Relaxed surfaces of TiCuSi (P-62m)

Miller indices refer to the conventional cell with roughly a = 6.2 Å, c = 3.7 Å. A slab's termination, or an adsorbate's site, needn't be the most stable one. Unless it was free, the lattice is the bulk crystal's, which may come from another functional.

A (11-21) slab (24 Cu, 24 Si and 24 Ti atoms), relaxed in RPBE with the first 36 atoms held:
72
Lattice="9.8287 0 0 0 10.8107 0 0 0 23.1612" pbc="T T F"
Si 1.456 0 6.117
Si 6.371 5.405 6.117
Cu 8.956 0 6.259
Cu 4.042 5.405 6.259
Ti 6.097 0 6.643
Ti 1.183 5.405 6.643
Cu 3.429 1.289 6.728
Cu 8.344 4.116 6.728
Cu 8.344 6.694 6.728
Cu 3.429 9.522 6.728
Si 7.83 1.858 7.193
Ti 0.631 2.235 7.198
Ti 5.545 3.17 7.198
Si 2.915 3.547 7.193
Si 2.915 7.263 7.193
Ti 5.545 7.641 7.198
Ti 0.631 8.575 7.198
Si 7.83 8.953 7.193
Cu 1.961 0 8.511
Si 4.399 0 8.534
Cu 6.875 5.405 8.511
Si 9.313 5.405 8.534
Ti 9.008 0 8.905
Ti 4.094 5.405 8.905
Cu 6.351 1.325 9.149
Cu 1.437 4.08 9.149
Cu 1.437 6.73 9.149
Cu 6.351 9.486 9.149
Ti 3.56 2.287 9.554
Ti 8.475 3.118 9.554
Ti 8.475 7.692 9.554
Ti 3.56 8.524 9.554
Si 0.951 1.802 9.74
Si 5.865 3.604 9.74
Si 5.865 7.207 9.74
Si 0.951 9.009 9.74
Cu 4.892 0 10.928
Cu 9.806 5.405 10.928
Si 7.32 0 10.996
Si 2.406 5.405 10.996
Ti 2.073 0 11.316
Ti 6.987 5.405 11.316
Cu 9.286 1.309 11.57
Cu 4.372 4.096 11.57
Cu 4.372 6.715 11.57
Cu 9.286 9.501 11.57
Ti 6.467 2.294 11.987
Ti 1.552 3.111 11.987
Ti 1.552 7.7 11.987
Ti 6.467 8.516 11.987
Si 3.862 1.782 12.129
Si 8.776 3.623 12.129
Si 8.776 7.188 12.129
Si 3.862 9.028 12.129
Si 0.435 0 13.456
Cu 7.806 0 13.484
Cu 2.891 5.405 13.484
Si 5.35 5.405 13.456
Ti 5.048 0 13.728
Ti 0.133 5.405 13.728
Cu 2.391 1.288 13.963
Cu 7.306 4.117 13.963
Cu 7.306 6.694 13.963
Cu 2.391 9.522 13.963
Ti 9.402 2.364 14.247
Ti 4.487 3.042 14.247
Ti 4.487 7.769 14.247
Ti 9.402 8.447 14.247
Si 6.779 1.869 14.645
Si 1.865 3.537 14.645
Si 1.865 7.274 14.645
Si 6.779 8.942 14.645

A (11-21) slab (24 Cu, 24 Si and 24 Ti atoms), relaxed in RPBE with the first 36 atoms held:
72
Lattice="9.8287 0 0 0 10.8107 0 0 0 23.1612" pbc="T T F"
Si 6.796 1.863 6.028
Si 1.882 3.543 6.028
Si 1.882 7.268 6.028
Si 6.796 8.948 6.028
Ti 9.421 2.353 6.406
Ti 4.507 3.053 6.406
Ti 4.507 7.758 6.406
Ti 9.421 8.458 6.406
Cu 2.399 1.292 6.703
Cu 7.313 4.114 6.703
Cu 7.313 6.697 6.703
Cu 2.399 9.519 6.703
Ti 5.056 0 6.932
Ti 0.142 5.405 6.932
Si 0.447 0 7.223
Cu 7.813 0 7.211
Cu 2.899 5.405 7.211
Si 5.362 5.405 7.223
Si 3.883 1.802 8.511
Si 8.798 3.604 8.511
Si 8.798 7.207 8.511
Si 3.883 9.009 8.511
Ti 6.493 2.287 8.696
Ti 1.579 3.118 8.696
Ti 1.579 7.692 8.696
Ti 6.493 8.524 8.696
Cu 9.283 1.325 9.102
Cu 4.369 4.08 9.102
Cu 4.369 6.73 9.102
Cu 9.283 9.486 9.102
Ti 2.112 0 9.345
Ti 7.027 5.405 9.345
Cu 4.894 0 9.74
Si 7.331 0 9.716
Si 2.417 5.405 9.716
Cu 9.808 5.405 9.74
Si 0.956 1.8 10.907
Si 5.87 3.606 10.907
Si 5.87 7.205 10.907
Si 0.956 9.011 10.907
Ti 3.569 2.304 11.153
Ti 8.483 3.101 11.153
Ti 8.483 7.71 11.153
Ti 3.569 8.506 11.153
Cu 6.385 1.327 11.52
Cu 1.471 4.079 11.52
Cu 1.471 6.732 11.52
Cu 6.385 9.484 11.52
Ti 9.001 0 11.825
Ti 4.086 5.405 11.825
Cu 1.96 0 12.108
Si 4.41 0 12.12
Cu 6.874 5.405 12.108
Si 9.324 5.405 12.12
Si 7.826 1.86 13.506
Ti 0.629 2.231 13.453
Ti 5.544 3.175 13.453
Si 2.912 3.546 13.506
Si 2.912 7.265 13.506
Ti 5.544 7.636 13.453
Ti 0.629 8.58 13.453
Si 7.826 8.951 13.506
Cu 3.431 1.282 13.932
Cu 8.345 4.123 13.932
Cu 8.345 6.688 13.932
Cu 3.431 9.528 13.932
Ti 6.088 0 14.024
Ti 1.173 5.405 14.024
Cu 8.951 0 14.449
Cu 4.037 5.405 14.449
Si 1.455 0 14.52
Si 6.369 5.405 14.52

A (11-21) slab with H added as an adsorbate (24 Cu, 1 H, 24 Si and 24 Ti atoms, net moment 0.5 μB), relaxed in RPBE with the first 36 atoms held:
73
Lattice="9.8287 0 0 0 10.8107 0 0 0 23.1612" pbc="T T F"
Si 6.796 1.863 6.028
Si 1.882 3.543 6.028
Si 1.882 7.268 6.028
Si 6.796 8.948 6.028
Ti 9.421 2.353 6.406
Ti 4.507 3.053 6.406
Ti 4.507 7.758 6.406
Ti 9.421 8.458 6.406
Cu 2.399 1.292 6.703
Cu 7.313 4.114 6.703
Cu 7.313 6.697 6.703
Cu 2.399 9.519 6.703
Ti 5.056 0 6.932
Ti 0.142 5.405 6.932
Si 0.447 0 7.223
Cu 7.813 0 7.211
Cu 2.899 5.405 7.211
Si 5.362 5.405 7.223
Si 3.883 1.802 8.511
Si 8.798 3.604 8.511
Si 8.798 7.207 8.511
Si 3.883 9.009 8.511
Ti 6.493 2.287 8.696
Ti 1.579 3.118 8.696
Ti 1.579 7.692 8.696
Ti 6.493 8.524 8.696
Cu 9.283 1.325 9.102
Cu 4.369 4.08 9.102
Cu 4.369 6.73 9.102
Cu 9.283 9.486 9.102
Ti 2.112 0 9.345
Ti 7.027 5.405 9.345
Cu 4.894 0 9.74
Si 7.331 0 9.716
Si 2.417 5.405 9.716
Cu 9.808 5.405 9.74
Si 0.952 1.8 10.921
Si 5.872 3.608 10.906
Si 5.865 7.205 10.905
Si 0.953 9.006 10.91
Ti 3.571 2.298 11.147
Ti 8.469 7.717 11.133
Ti 8.482 3.107 11.151
Ti 3.56 8.499 11.155
Cu 6.379 1.326 11.514
Cu 1.467 4.077 11.523
Cu 1.473 6.726 11.531
Cu 6.379 9.482 11.515
Ti 4.09 5.41 11.819
Ti 9.001 10.805 11.818
Cu 6.876 5.409 12.116
Si 9.317 5.432 12.116
Cu 1.955 10.807 12.11
Si 4.401 10.8 12.114
Si 7.825 1.842 13.467
Ti 0.641 2.271 13.499
Ti 5.577 3.179 13.455
Si 2.951 3.538 13.485
Si 2.909 7.257 13.53
Ti 5.545 7.636 13.452
Ti 0.623 8.564 13.457
Si 7.821 8.964 13.49
Cu 3.438 1.277 13.927
Cu 8.338 6.711 13.908
Cu 3.425 9.524 13.936
Ti 6.075 0.006 14.013
Cu 8.354 4.108 13.98
Ti 1.177 5.337 14.022
Cu 8.948 0.002 14.443
Cu 4.053 5.399 14.446
Si 1.448 0.006 14.514
Si 6.385 5.418 14.536
H 0.122 3.815 14.694
